Relaxed point defects in BaMg2P2 (P-3m1)

Each is one defect in a periodic cell, named by the atoms that it adds and removes. Nearby atoms may have rearranged, and its site needn't be the most stable one. Unless it was free, the lattice is the bulk crystal's, which may come from another functional.

One P vacancy (Ba10Mg20P19, charge +3), relaxed in r2SCAN+rVV10:
49
Lattice="-6.533 -3.7718 -7.5792 -10.8884 3.7718 0 4.3553 7.5437 -7.5792" pbc="T T T"
P -8.706 5.033 -13.078
P -4.345 5.045 -12.99
Mg -4.298 2.427 -12.321
Mg -10.913 6.222 -12.326
Mg -6.59 6.378 -12.32
Mg -4.843 4.748 -10.56
Mg 0.454 4.764 -10.554
Mg -13.049 4.983 -10.456
Mg -8.714 5.001 -10.451
Mg -10.88 1.281 -10.447
Mg -6.548 1.252 -10.444
Mg -6.553 8.803 -10.443
P -6.535 -1.258 -9.661
P -13.062 2.494 -9.689
P -8.698 2.514 -9.695
P -4.328 2.484 -9.686
P -10.897 6.255 -9.69
P -6.563 6.302 -9.676
P 2.175 6.311 -9.665
Ba -4.32 -0.002 -7.617
Ba -8.724 0.051 -7.608
Ba -10.872 3.757 -7.591
Ba -13.075 0.038 -7.541
Ba -2.16 3.689 -7.485
Ba -6.551 3.756 -7.521
Ba -8.719 7.508 -7.525
Ba -4.435 7.561 -7.492
Ba 0.094 7.607 -7.456
P -10.921 1.29 -5.469
P -2.146 1.292 -5.481
P -8.708 5.018 -5.453
P -4.326 5.028 -5.493
P 0.016 5.044 -5.488
P -6.512 8.764 -5.493
P -15.259 1.277 -5.403
P -6.533 1.252 -5.4
Mg -6.53 -1.241 -4.912
Mg -8.802 2.532 -4.733
Mg -4.277 2.525 -4.735
Mg 0.037 2.519 -4.698
Mg -13.032 2.607 -4.741
Mg -6.532 6.245 -4.708
Mg -2.162 6.286 -4.718
Mg -6.543 1.787 -2.969
Mg -2.161 1.285 -2.861
Mg -8.712 5.037 -2.855
P -8.751 2.499 -2.08
P -4.341 2.517 -2.086
Ba -10.884 3.764 -0.018

One P vacancy (Ba10Mg20P19, charge +2, atomic moments summing to 0.2 μB), loosely relaxed in r2SCAN+rVV10:
49
Lattice="-6.533 -3.7718 -7.5792 -10.8884 3.7718 0 4.3553 7.5437 -7.5792" pbc="T T T"
P -8.702 5.035 -13.07
P -4.346 5.038 -13.011
Mg -4.319 2.46 -12.308
Mg -10.894 6.253 -12.311
Mg -6.565 6.341 -12.306
Mg -4.623 4.871 -10.506
Mg 0.258 4.879 -10.506
Mg -10.89 1.27 -10.449
Mg -6.545 1.256 -10.446
Mg -13.056 5.004 -10.442
Mg -8.706 5.01 -10.448
Mg -6.548 8.796 -10.441
P -13.065 2.503 -9.689
P -8.708 2.511 -9.695
P -4.338 2.501 -9.686
P -10.892 6.276 -9.691
P -6.541 6.29 -9.679
P 2.169 6.297 -9.675
Ba -13.081 0.016 -7.569
Ba -8.7 0.026 -7.602
Ba -4.341 0.005 -7.606
Ba -10.886 3.784 -7.594
Ba -8.72 7.521 -7.557
Ba -2.161 3.726 -7.536
Ba -6.541 3.757 -7.55
Ba -4.389 7.556 -7.537
Ba 0.044 7.573 -7.522
P -10.904 1.277 -5.472
P -2.162 1.284 -5.48
P -8.706 5.023 -5.466
P -4.334 5.031 -5.492
P 0.013 5.041 -5.487
P -6.513 8.782 -5.482
P -6.534 1.246 -5.42
P -15.258 1.278 -5.425
Mg -6.532 -1.249 -4.763
Mg -8.764 2.528 -4.726
Mg -4.311 2.523 -4.728
Mg 0.026 2.516 -4.711
Mg -13.041 2.57 -4.731
Mg -6.532 6.262 -4.71
Mg -2.166 6.288 -4.719
Mg -2.171 1.271 -2.862
Mg -6.542 1.564 -2.924
Mg -8.708 5.031 -2.863
P -8.741 2.496 -2.094
P -4.35 2.51 -2.096
P -0.003 2.511 -2.102
Ba -10.88 3.767 -0.018

One Ba vacancy (Ba9Mg20P20, charge -2), loosely relaxed in r2SCAN+rVV10:
49
Lattice="-6.533 -3.7718 -7.5792 -10.8884 3.7718 0 4.3553 7.5437 -7.5792" pbc="T T T"
P -13.069 4.979 -12.982
P -8.728 5.048 -13.04
P -4.398 5.066 -12.988
Mg -4.271 2.576 -12.336
Mg -10.969 6.317 -12.328
Mg -6.541 6.313 -12.282
Mg -6.512 1.271 -10.471
Mg 0.016 5.04 -10.455
Mg -10.888 1.232 -10.437
Mg -13.081 4.987 -10.423
Mg -8.744 5.046 -10.436
Mg -4.381 5.055 -10.427
Mg -6.53 8.887 -10.411
P -13.08 2.46 -9.67
P -8.712 2.509 -9.696
P -4.357 2.516 -9.677
P -10.905 6.28 -9.666
P -6.563 6.307 -9.665
P -2.18 6.284 -9.672
P 2.168 6.286 -9.728
Ba -8.66 -0.12 -7.591
Ba -4.411 -0.123 -7.591
Ba -13.17 -0.031 -7.578
Ba -10.889 3.743 -7.576
Ba -6.521 3.769 -7.586
Ba -2.191 3.791 -7.591
Ba 0.112 7.579 -7.591
Ba -8.645 7.671 -7.579
Ba -4.409 7.65 -7.579
P -6.502 1.232 -5.509
P -10.882 1.256 -5.498
P -2.158 1.259 -5.503
P -8.707 5.023 -5.495
P -4.351 5.031 -5.474
P 0.017 5.08 -5.503
P -15.233 1.252 -5.447
Mg -6.533 -1.347 -4.76
Mg -13.081 2.498 -4.721
Mg -8.682 2.484 -4.743
Mg -4.319 2.493 -4.739
Mg 0.017 2.553 -4.746
Mg -6.55 6.269 -4.702
Mg -2.176 6.308 -4.735
Mg -6.521 1.226 -2.892
Mg -2.095 1.222 -2.843
Mg -8.792 4.963 -2.835
P -8.664 2.472 -2.182
P 0.007 2.561 -2.187
P -4.337 2.492 -2.133

One Ba vacancy (Ba9Mg20P20, charge -1, atomic moments summing to 0.5 μB), loosely relaxed in r2SCAN+rVV10:
49
Lattice="-6.533 -3.7718 -7.5792 -10.8884 3.7718 0 4.3553 7.5437 -7.5792" pbc="T T T"
P -13.065 4.989 -12.979
P -8.723 5.049 -13.04
P -4.384 5.064 -12.985
Mg -4.274 2.57 -12.325
Mg -10.957 6.306 -12.315
Mg -6.548 6.311 -12.287
Mg -6.518 1.267 -10.469
Mg -10.886 1.234 -10.441
Mg -13.084 4.981 -10.419
Mg -8.739 5.035 -10.438
Mg -4.375 5.041 -10.419
Mg -0.017 5.01 -10.424
Mg -6.527 8.857 -10.444
P 2.157 6.278 -9.759
P -13.083 2.457 -9.669
P -8.712 2.508 -9.699
P -4.359 2.515 -9.673
P -10.902 6.276 -9.668
P -6.561 6.309 -9.674
P -2.184 6.291 -9.658
Ba -8.648 -0.094 -7.605
Ba -4.417 -0.09 -7.62
Ba -13.16 -0.045 -7.591
Ba -10.875 3.762 -7.587
Ba -6.532 3.759 -7.585
Ba -2.18 3.784 -7.582
Ba -4.396 7.643 -7.565
Ba 0.089 7.569 -7.575
Ba -8.669 7.639 -7.547
P -10.88 1.248 -5.516
P -6.503 1.231 -5.494
P -2.163 1.262 -5.505
P -8.702 5.027 -5.499
P -4.352 5.032 -5.476
P 0.019 5.082 -5.498
P -15.22 1.262 -5.409
Mg -8.689 2.5 -4.756
Mg 0.02 2.557 -4.754
Mg -6.536 -1.317 -4.729
Mg -13.046 2.529 -4.744
Mg -4.325 2.505 -4.735
Mg -6.545 6.272 -4.699
Mg -2.177 6.307 -4.735
Mg -6.515 1.228 -2.884
Mg -2.105 1.232 -2.858
Mg -8.79 4.968 -2.848
P -8.679 2.474 -2.19
P 0.002 2.549 -2.193
P -4.338 2.491 -2.131

One Mg vacancy (Ba10Mg19P20, charge -1, atomic moments summing to 0.5 μB), loosely relaxed in r2SCAN+rVV10:
49
Lattice="-6.533 -3.7718 -7.5792 -10.8884 3.7718 0 4.3553 7.5437 -7.5792" pbc="T T T"
Ba -2.161 3.793 -15.113
P -4.471 4.942 -13.075
P -13.064 5.029 -13.036
P -8.674 5.031 -13.029
Mg -4.37 2.48 -12.268
Mg -10.867 6.262 -12.285
Mg -6.542 6.311 -12.281
Mg -4.254 5.077 -10.51
Mg -0.136 5.08 -10.546
Mg -10.881 1.247 -10.425
Mg -6.538 1.245 -10.409
Mg -13.08 5.018 -10.415
Mg -8.705 5.031 -10.423
Mg -6.521 8.829 -10.444
P -13.076 2.508 -9.67
P -8.713 2.506 -9.669
P -4.355 2.502 -9.675
P -10.898 6.282 -9.696
P -6.521 6.311 -9.7
P 2.159 6.28 -9.703
P -2.19 6.258 -9.538
Ba -13.025 -0.052 -7.648
Ba -10.892 3.782 -7.58
Ba -6.515 3.816 -7.599
Ba -2.185 3.751 -7.582
Ba -0.037 7.512 -7.634
Ba -8.73 7.559 -7.615
Ba -4.351 7.565 -7.596
Ba -8.634 -0.014 -7.487
Ba -4.44 -0.032 -7.457
P -15.107 1.148 -5.53
P -10.858 1.276 -5.479
P -2.178 1.255 -5.46
P -6.534 1.427 -5.546
P -8.722 5.087 -5.471
P -4.334 5.076 -5.454
P -0.006 5.02 -5.448
Mg -13.045 2.487 -4.721
Mg -0.006 2.52 -4.709
Mg -8.663 2.581 -4.738
Mg -4.381 2.559 -4.721
Mg -6.529 6.294 -4.702
Mg -2.163 6.293 -4.705
Mg -6.545 1.071 -3.012
Mg -2.187 1.244 -2.858
Mg -8.719 5.031 -2.846
P -8.706 2.507 -2.131
P -4.355 2.487 -2.128
P -0.007 2.501 -2.099

One interstitial P atom (Ba10Mg20P21, charge +1), loosely relaxed in r2SCAN+rVV10:
51
Lattice="-6.533 -3.7718 -7.5792 -10.8884 3.7718 0 4.3553 7.5437 -7.5792" pbc="T T T"
P -8.722 5.001 -13.012
P -4.354 5.049 -12.997
Mg -10.928 6.107 -12.367
Mg -4.387 2.5 -12.285
Mg -6.562 6.283 -12.286
Mg -0.057 4.64 -10.615
Mg -4.414 4.974 -10.468
Mg -6.531 8.734 -10.49
Mg -10.923 1.345 -10.412
Mg -6.57 1.255 -10.415
Mg -13.139 4.985 -10.438
Mg -8.708 4.994 -10.423
P -6.577 -1.263 -9.655
P -13.137 2.513 -9.674
P -8.722 2.522 -9.656
P -4.38 2.518 -9.667
P -10.929 6.148 -9.679
P -6.536 6.298 -9.663
P -2.021 6.303 -9.653
P 1.904 6.303 -9.677
Ba -13.1 -0.019 -7.576
Ba -4.397 -0.005 -7.568
Ba 4.264 7.513 -7.571
Ba -8.745 0.006 -7.542
Ba -10.949 3.734 -7.538
Ba -2.188 3.723 -7.508
Ba -6.554 3.76 -7.545
Ba -8.787 7.489 -7.531
Ba -4.374 7.534 -7.548
Ba -0.021 7.638 -7.431
P -15.309 1.067 -5.578
P -8.753 5.009 -5.453
P -4.376 5.042 -5.46
P -6.597 8.749 -5.486
P -10.956 1.257 -5.44
P -6.571 1.263 -5.418
P -2.222 1.255 -5.422
P -0.019 5.016 -5.443
Mg -13.2 2.485 -4.751
Mg -6.484 -1.271 -4.748
Mg -8.77 2.514 -4.707
Mg -4.399 2.537 -4.674
Mg -0.019 2.501 -4.689
Mg -6.579 6.253 -4.705
Mg -2.191 6.268 -4.691
P -4.403 -0.405 -2.922
Mg -6.575 1.391 -2.83
Mg -2.241 1.406 -2.83
Mg -8.766 5.018 -2.839
P -8.809 2.502 -2.09
P -4.401 2.683 -2.045

One interstitial P atom (Ba10Mg20P21, charge +3), loosely relaxed in r2SCAN+rVV10:
51
Lattice="-6.533 -3.7718 -7.5792 -10.8884 3.7718 0 4.3553 7.5437 -7.5792" pbc="T T T"
P -8.75 5.047 -13.019
P -4.401 5.071 -13.045
Mg -4.293 2.56 -12.319
Mg -10.929 6.328 -12.33
Mg -6.599 6.373 -12.334
P -2.168 3.783 -10.49
Mg -13.076 4.774 -10.51
Mg -8.595 4.957 -10.497
Mg -4.598 5.158 -10.512
Mg 0.232 5.186 -10.498
Mg -10.874 1.233 -10.393
Mg -6.621 1.221 -10.445
Mg -6.526 8.825 -10.418
P -4.054 2.691 -9.681
P -2.179 5.928 -9.679
P -6.633 6.33 -9.655
P -11.206 6.484 -9.682
P -6.47 -1.211 -9.631
P -13.047 2.454 -9.643
P -8.696 2.548 -9.639
P 2.242 6.339 -9.625
Ba -13.056 -0.003 -7.552
Ba -6.503 -3.744 -7.545
Ba -8.684 0.014 -7.53
Ba -4.31 0.019 -7.502
Ba -10.896 3.787 -7.517
Ba -6.514 3.767 -7.496
Ba -4.378 7.533 -7.534
Ba -8.735 7.567 -7.509
Ba 0.016 7.564 -7.523
Ba -2.15 3.769 -7.212
P -10.876 1.296 -5.457
P -8.695 5.014 -5.453
P -6.532 8.745 -5.469
P -15.183 1.312 -5.449
P -6.502 1.256 -5.428
P -2.123 1.275 -5.395
P -4.345 5.032 -5.406
P 0.052 5.081 -5.379
Mg -6.528 -1.271 -4.742
Mg -8.716 2.51 -4.705
Mg -4.315 2.499 -4.663
Mg 0.071 2.511 -4.654
Mg -12.971 2.578 -4.697
Mg -6.528 6.202 -4.705
Mg -2.188 6.312 -4.676
Mg -6.521 1.452 -2.909
Mg -2.138 1.295 -2.801
Mg -8.691 5.004 -2.826
P -8.701 2.47 -2.075
P -4.34 2.485 -2.057

One interstitial P atom (Ba10Mg20P21, charge -1), loosely relaxed in r2SCAN+rVV10:
51
Lattice="-6.533 -3.7718 -7.5792 -10.8884 3.7718 0 4.3553 7.5437 -7.5792" pbc="T T T"
P -8.686 5.032 -13.049
P -4.312 5.035 -12.987
Mg -4.363 2.455 -12.285
Mg -10.891 6.229 -12.301
Mg -6.497 6.274 -12.296
Mg -10.862 1.355 -10.451
Mg -6.572 1.206 -10.417
Mg -4.38 4.881 -10.402
Mg -0.042 4.929 -10.394
Mg -13.072 4.999 -10.447
Mg -8.685 5.013 -10.45
Mg -6.544 8.784 -10.436
P -1.304 7.251 -10.243
P -4.4 2.394 -9.68
P -13.098 2.506 -9.684
P -8.688 2.545 -9.691
P -10.861 6.174 -9.695
P -6.509 6.294 -9.707
P 2.191 6.184 -9.64
P -2.243 5.645 -9.203
Ba -4.232 7.537 -7.697
Ba -13.066 -0.011 -7.554
Ba -8.734 -0.004 -7.589
Ba -4.396 -0.027 -7.573
Ba -10.914 3.755 -7.588
Ba -6.509 3.839 -7.614
Ba -8.738 7.517 -7.577
Ba 4.319 7.502 -7.554
Ba -0.041 7.477 -7.544
Ba -2.209 3.483 -7.411
P -6.591 1.42 -5.621
P -15.274 1.188 -5.476
P -10.927 1.241 -5.471
P -8.751 5.052 -5.469
P -4.349 5.059 -5.472
P -6.527 8.76 -5.482
P -2.207 1.137 -5.372
P -0.005 4.973 -5.426
Mg -6.513 -1.123 -4.814
Mg -8.823 2.564 -4.796
Mg -13.133 2.433 -4.663
Mg -0.047 2.469 -4.667
Mg -4.319 2.552 -4.73
Mg -6.536 6.271 -4.729
Mg -2.158 6.283 -4.741
Mg -6.596 1.872 -3.027
Mg -8.758 5.069 -2.859
Mg -2.274 1.176 -2.795
P -0.067 2.471 -2.072
P -8.795 2.611 -2.142
P -4.316 2.708 -2.128

One interstitial P atom (Ba10Mg20P21, charge -3), loosely relaxed in r2SCAN+rVV10:
51
Lattice="-6.533 -3.7718 -7.5792 -10.8884 3.7718 0 4.3553 7.5437 -7.5792" pbc="T T T"
Ba -2.188 3.759 -14.984
P -4.511 5.151 -13.189
P -8.746 5.031 -13.014
Mg -4.288 2.562 -12.262
Mg -6.572 6.317 -12.328
Mg -10.95 6.308 -12.249
P -2.172 3.771 -11.376
Mg -10.895 1.256 -10.465
Mg -4.283 5.005 -10.499
Mg -0.058 4.979 -10.486
Mg -13.079 5.095 -10.487
Mg -6.585 1.21 -10.416
Mg -8.662 4.995 -10.421
Mg -6.534 8.812 -10.426
P -13.073 2.505 -9.735
P -8.734 2.49 -9.708
P -6.488 6.283 -9.734
P 2.169 6.274 -9.708
P -4.546 2.42 -9.557
P -10.721 6.162 -9.557
P -2.172 6.48 -9.584
Ba -2.164 3.772 -7.759
Ba -13.022 -0.024 -7.58
Ba -8.691 0.008 -7.575
Ba -4.346 0.007 -7.585
Ba -10.909 3.754 -7.59
Ba -6.559 3.791 -7.59
Ba -8.679 7.534 -7.587
Ba -4.352 7.546 -7.585
Ba -0.02 7.559 -7.579
P -15.043 1.351 -5.615
P -6.529 8.602 -5.58
P -10.855 1.278 -5.457
P -2.15 1.305 -5.48
P -8.739 4.999 -5.452
P -4.317 4.998 -5.495
P 0.017 5.038 -5.459
P -6.516 1.265 -5.431
Mg -13.004 2.56 -4.752
Mg -6.529 6.214 -4.768
Mg -6.509 -1.324 -4.678
Mg -8.695 2.512 -4.7
Mg -4.324 2.521 -4.74
Mg -0.001 2.53 -4.731
Mg -2.166 6.274 -4.74
Mg -2.166 1.238 -2.856
Mg -8.731 5.021 -2.85
Mg -6.529 1.326 -2.817
P -8.738 2.546 -2.092
P -4.317 2.54 -2.139
P -0.016 2.464 -2.106

One interstitial P atom (Ba10Mg20P21, charge -2, atomic moments summing to 0.4 μB), relaxed in r2SCAN+rVV10:
51
Lattice="-6.533 -3.7718 -7.5792 -10.8884 3.7718 0 4.3553 7.5437 -7.5792" pbc="T T T"
Ba -2.215 3.749 -15.023
P -4.524 5.166 -13.191
P -8.744 5.029 -13.019
Mg -4.292 2.556 -12.328
Mg -6.588 6.326 -12.331
Mg -10.938 6.242 -12.224
P -2.173 3.771 -11.373
Mg -6.539 1.227 -10.453
Mg -10.874 1.258 -10.463
Mg -13.023 5.038 -10.501
Mg -4.296 5.071 -10.522
Mg -8.643 4.986 -10.419
Mg -0.055 4.986 -10.419
Mg -6.54 8.812 -10.423
P -13.066 2.491 -9.715
P -8.692 2.485 -9.709
P -4.413 2.472 -9.653
P -6.489 6.284 -9.731
P 2.166 6.281 -9.693
P -10.706 6.147 -9.556
P -2.175 6.503 -9.586
Ba -2.144 3.784 -7.726
Ba -13.06 -0.011 -7.564
Ba -8.705 0.016 -7.581
Ba -4.343 -0.001 -7.584
Ba -10.898 3.742 -7.586
Ba -6.517 3.792 -7.605
Ba -8.673 7.519 -7.591
Ba -4.363 7.539 -7.583
Ba -0.008 7.576 -7.577
P -6.526 8.584 -5.577
P -15.179 1.296 -5.517
P -10.897 1.283 -5.455
P -6.523 1.28 -5.456
P -2.16 1.28 -5.479
P -8.727 4.99 -5.458
P -4.312 4.992 -5.493
P 0.019 5.03 -5.477
Mg -6.523 6.195 -4.762
Mg -6.566 -1.267 -4.664
Mg -13.052 2.542 -4.716
Mg -8.716 2.511 -4.702
Mg -4.324 2.52 -4.736
Mg 0.003 2.518 -4.733
Mg -2.162 6.274 -4.741
Mg -2.171 1.25 -2.852
Mg -8.73 5.021 -2.853
Mg -6.533 1.347 -2.828
P -0.006 2.489 -2.107
P -8.743 2.55 -2.092
P -4.33 2.55 -2.132

One interstitial Ba atom (Ba11Mg20P20, charge +2), loosely relaxed in r2SCAN+rVV10:
51
Lattice="-6.533 -3.7718 -7.5792 -10.8884 3.7718 0 4.3553 7.5437 -7.5792" pbc="T T T"
P -8.601 4.957 -13.109
P -4.397 5.082 -13.056
Mg -4.626 2.369 -12.384
Mg -10.615 6.133 -12.385
Mg -6.575 6.356 -12.353
Ba -2.173 3.769 -11.417
Mg -10.875 1.23 -10.478
Mg -6.622 1.192 -10.451
Mg -8.656 4.953 -10.459
Mg -6.503 8.827 -10.478
Mg -13.064 4.712 -10.43
Mg -4.616 5.174 -10.427
Mg 0.277 5.168 -10.425
P -4.426 2.471 -9.763
P -10.837 6.231 -9.755
P -13.07 2.379 -9.698
P -8.726 2.491 -9.719
P -6.631 6.355 -9.702
P -2.176 6.351 -9.748
P 2.284 6.352 -9.689
Ba -13.039 -0.012 -7.62
Ba -8.706 0.004 -7.626
Ba -4.356 -0.01 -7.615
Ba -2.216 3.743 -7.554
Ba -10.878 3.752 -7.608
Ba -6.551 3.775 -7.612
Ba -8.727 7.54 -7.589
Ba -4.351 7.551 -7.609
Ba 0.031 7.563 -7.633
P -15.16 1.297 -5.469
P -10.863 1.276 -5.507
P -2.169 1.266 -5.513
P -6.519 1.39 -5.529
P -8.723 5.028 -5.504
P -4.348 5.027 -5.518
P -0.103 4.961 -5.536
P -6.525 8.732 -5.481
Mg -6.522 -0.941 -4.798
Mg -12.968 2.574 -4.773
Mg -6.53 6.177 -4.771
Mg -8.714 2.539 -4.746
Mg -4.324 2.533 -4.748
Mg 0.003 2.478 -4.746
Mg -2.201 6.259 -4.749
Mg -2.171 1.291 -2.898
Mg -6.525 1.367 -2.876
Mg -8.729 5.008 -2.897
P -8.708 2.513 -2.129
P -4.333 2.512 -2.142
P 0.003 2.5 -2.133
Ba -10.842 3.796 -0.093

P in place of one Ba atom (Ba9Mg20P21, charge +3), loosely relaxed in r2SCAN+rVV10:
50
Lattice="-6.533 -3.7718 -7.5792 -10.8884 3.7718 0 4.3553 7.5437 -7.5792" pbc="T T T"
P -13.033 5.009 -12.994
P -8.733 5.009 -13.033
P -4.389 5.011 -13.01
Mg -4.21 2.548 -12.342
Mg -6.547 6.182 -12.285
Mg -10.923 6.279 -12.31
Mg -6.514 1.661 -10.518
Mg -0.263 4.867 -10.457
Mg -6.568 8.558 -10.519
Mg -10.918 1.254 -10.416
Mg -13.067 5.018 -10.417
Mg -8.749 5.018 -10.42
Mg -4.392 5.003 -10.429
P -13.063 2.507 -9.613
P -8.741 2.465 -9.647
P -4.34 2.488 -9.625
P -6.563 6.232 -9.644
P -10.875 6.285 -9.618
P -2.207 6.257 -9.62
P 2.5 6.484 -9.591
Ba -10.89 3.782 -7.593
Ba -6.536 3.77 -7.552
Ba -8.732 -0.101 -7.504
Ba -13.168 -0.018 -7.491
Ba -4.405 -0.041 -7.515
Ba -2.199 3.771 -7.539
Ba -8.645 7.596 -7.488
Ba -4.425 7.574 -7.503
Ba 0.023 7.522 -7.444
P -4.38 5.046 -5.453
P -10.907 1.232 -5.45
P -6.592 1.242 -5.41
P -2.215 1.271 -5.434
P -8.712 5.035 -5.428
P 0.012 5 -5.391
P -15.179 1.296 -5.329
Mg -6.584 -1.394 -4.788
Mg -13.028 2.544 -4.763
Mg -8.763 2.526 -4.79
Mg -0.014 2.482 -4.781
Mg -4.43 2.595 -4.759
Mg -6.48 6.34 -4.695
Mg -2.241 6.275 -4.71
Mg -6.216 0.991 -2.957
Mg -2.409 1.356 -2.93
Mg -8.548 5.132 -2.925
P -4.446 2.523 -2.068
P -0.035 2.061 -2.001
P -9.13 2.723 -2.017
P -10.93 3.749 -1.757

P in place of one Ba atom (Ba9Mg20P21, charge -1), loosely relaxed in r2SCAN+rVV10:
50
Lattice="-6.533 -3.7718 -7.5792 -10.8884 3.7718 0 4.3553 7.5437 -7.5792" pbc="T T T"
P -8.651 5.019 -13.073
P -4.189 4.93 -12.988
Mg -4.25 2.422 -12.326
Mg -10.95 6.155 -12.303
Mg -6.525 6.345 -12.31
Mg -6.521 1.255 -10.53
Mg -8.693 5.006 -10.458
Mg -10.87 1.228 -10.439
Mg -13.078 4.921 -10.41
Mg -4.302 4.988 -10.388
Mg -0.078 4.962 -10.434
Mg -6.551 8.869 -10.444
P 2.093 6.218 -9.837
P -13.094 2.42 -9.666
P -8.691 2.49 -9.724
P -4.349 2.473 -9.693
P -10.887 6.23 -9.692
P -6.501 6.268 -9.741
P -2.18 6.319 -9.649
Ba -4.524 -0.163 -7.617
Ba -8.546 -0.129 -7.615
Ba -13.173 -0.047 -7.619
Ba -10.895 3.731 -7.61
Ba -2.164 3.738 -7.592
Ba -6.516 3.752 -7.594
Ba 0.147 7.508 -7.63
Ba -8.646 7.629 -7.613
Ba -4.41 7.637 -7.588
P -6.591 -2.684 -6.659
P -2.198 1.225 -5.553
P 0.037 5.056 -5.568
P -15.491 1.097 -5.471
P -10.918 1.237 -5.535
P -6.517 1.332 -5.457
P -8.711 5.007 -5.54
P -4.329 5.017 -5.488
P -6.517 8.66 -5.403
Mg -13.095 2.532 -4.777
Mg 0.017 2.53 -4.834
Mg -2.154 6.279 -4.77
Mg -8.724 2.512 -4.744
Mg -4.308 2.509 -4.731
Mg -6.547 6.205 -4.703
Mg -6.537 -1.06 -4.622
Mg -2.097 1.197 -2.894
Mg -8.81 4.972 -2.865
Mg -6.536 1.343 -2.844
P -0.016 2.561 -2.315
P -8.723 2.492 -2.17
P -4.314 2.49 -2.113

P in place of one Ba atom (Ba9Mg20P21, charge -3), loosely relaxed in r2SCAN+rVV10:
50
Lattice="-6.533 -3.7718 -7.5792 -10.8884 3.7718 0 4.3553 7.5437 -7.5792" pbc="T T T"
P -8.717 5.063 -13.015
P -13.041 4.912 -12.893
P -4.436 5.146 -12.913
Mg -4.206 2.62 -12.506
Mg -10.971 6.274 -12.316
Mg -6.558 6.381 -12.231
Mg -6.467 1.32 -10.487
Mg -0.178 4.926 -10.46
Mg -10.856 1.234 -10.417
Mg -13.109 4.969 -10.386
Mg -8.744 5.064 -10.419
Mg -4.416 5.078 -10.396
Mg -6.54 9.01 -10.248
P 1.915 6.199 -9.932
P -8.692 2.522 -9.687
P -4.349 2.547 -9.67
P -10.949 6.239 -9.659
P -2.232 6.296 -9.654
P -13.057 2.44 -9.609
P -6.591 6.363 -9.628
P 3.202 6.738 -8.204
Ba -8.593 -0.157 -7.584
Ba -13.142 -0.07 -7.568
Ba -4.415 -0.104 -7.592
Ba -10.846 3.793 -7.568
Ba -6.514 3.783 -7.577
Ba -2.182 3.8 -7.574
Ba 0.185 7.538 -7.605
Ba -8.716 7.679 -7.59
Ba -4.454 7.745 -7.578
P -6.459 1.242 -5.513
P -10.857 1.287 -5.497
P -2.115 1.267 -5.493
P -8.678 5.019 -5.462
P -4.334 5.035 -5.454
P 0.01 5.094 -5.493
P -15.253 1.237 -5.444
Mg -6.559 -1.318 -4.754
Mg -13.058 2.493 -4.828
Mg -8.651 2.48 -4.74
Mg -4.27 2.492 -4.724
Mg 0.052 2.578 -4.75
Mg -6.533 6.246 -4.655
Mg -2.163 6.329 -4.737
Mg -6.459 1.225 -2.891
Mg -2.012 1.182 -2.779
Mg -8.764 4.966 -2.815
P -8.564 2.486 -2.214
P 0.06 2.617 -2.21
P -4.276 2.487 -2.129

P in place of one Ba atom (Ba9Mg20P21, charge +2, atomic moments summing to 0.5 μB), relaxed in r2SCAN+rVV10:
50
Lattice="-6.533 -3.7718 -7.5792 -10.8884 3.7718 0 4.3553 7.5437 -7.5792" pbc="T T T"
P -13.039 5.008 -12.991
P -8.734 5.011 -13.036
P -4.386 5.015 -13.002
Mg -4.222 2.549 -12.334
Mg -6.547 6.205 -12.293
Mg -10.936 6.298 -12.313
Mg -6.52 1.594 -10.511
Mg -0.188 4.913 -10.451
Mg -6.568 8.61 -10.526
Mg -10.921 1.246 -10.417
Mg -13.073 5.015 -10.416
Mg -8.745 5.027 -10.427
Mg -4.393 5.01 -10.423
P -8.738 2.469 -9.658
P -6.561 6.25 -9.657
P -13.076 2.5 -9.633
P -4.355 2.485 -9.628
P -10.879 6.292 -9.629
P -2.194 6.264 -9.628
P 2.478 6.46 -9.628
Ba -10.9 3.764 -7.581
Ba -8.731 -0.101 -7.515
Ba -4.404 -0.071 -7.516
Ba -13.172 -0.003 -7.504
Ba -6.549 3.783 -7.545
Ba -2.2 3.762 -7.539
Ba 0.05 7.528 -7.465
Ba -8.642 7.598 -7.501
Ba -4.43 7.587 -7.52
P -10.905 1.225 -5.479
P -2.217 1.269 -5.463
P -8.715 5.037 -5.455
P -4.378 5.04 -5.455
P -6.596 1.246 -5.413
P 0.011 5 -5.404
P -15.183 1.296 -5.345
Mg -6.572 -1.389 -4.776
Mg -8.779 2.529 -4.766
Mg -0.017 2.469 -4.754
Mg -4.415 2.573 -4.754
Mg -13.022 2.54 -4.747
Mg -6.497 6.326 -4.701
Mg -2.232 6.276 -4.716
Mg -6.278 1.036 -2.938
Mg -2.36 1.319 -2.937
Mg -8.592 5.104 -2.932
P -4.428 2.51 -2.082
P -9.095 2.702 -2.05
P -0.034 2.092 -2.032
P -10.917 3.749 -1.486
